Relaxed point defects in Al2SnZnN4 (I-4)

Each is one defect in a periodic cell, named by the atoms that it adds and removes. Nearby atoms may have rearranged, and its site needn't be the most stable one. Unless it was free, the lattice is the bulk crystal's, which may come from another functional.

One interstitial H atom (Al10HN20Sn5Zn5), relaxed in r2SCAN with the lattice free:
41
Lattice="6.9204 -2.3154 -4.5172 2.2731 6.8882 -4.539 2.3052 6.8826 4.5469" pbc="T T T"
Zn 6.868 4.572 -6.764
Al 9.098 6.954 -6.727
N 5.724 3.271 -5.652
N 8.029 1.281 -5.645
N 8.014 5.874 -5.64
Al 6.886 2.292 -4.512
Sn 4.55 4.57 -4.528
Sn 9.193 4.579 -4.495
Al 6.869 6.868 -4.5
Sn 9.168 9.156 -4.48
N 3.074 8.147 -3.487
N 3.258 3.427 -3.371
N 7.911 3.398 -3.363
N 5.902 5.675 -3.381
N 5.877 1.189 -3.342
N 7.865 7.999 -3.349
N 10.484 10.314 -3.347
H 3.545 7.491 -2.861
Al 2.264 4.587 -2.26
Zn 4.563 2.311 -2.227
Al 6.906 4.524 -2.242
Zn 9.184 6.865 -2.233
Al 6.877 9.152 -2.225
Zn 4.911 6.583 -1.958
N 3.435 0.97 -1.102
N 5.735 3.575 -1.091
N 3.439 5.556 -1.103
N 8.016 5.571 -1.126
N 5.735 8.152 -1.081
N 3.411 10.162 -1.11
N 5.697 12.769 -1.108
Sn 2.309 2.326 -0.014
Al 9.122 4.534 -0.034
Al 4.561 9.165 0.039
Al 4.593 4.551 0.074
Sn 6.924 6.868 0.097
N 3.586 3.418 1.202
N 5.586 5.713 1.197
N 3.575 8.025 1.181
Zn 2.279 4.573 2.298
Al 4.578 6.873 2.306
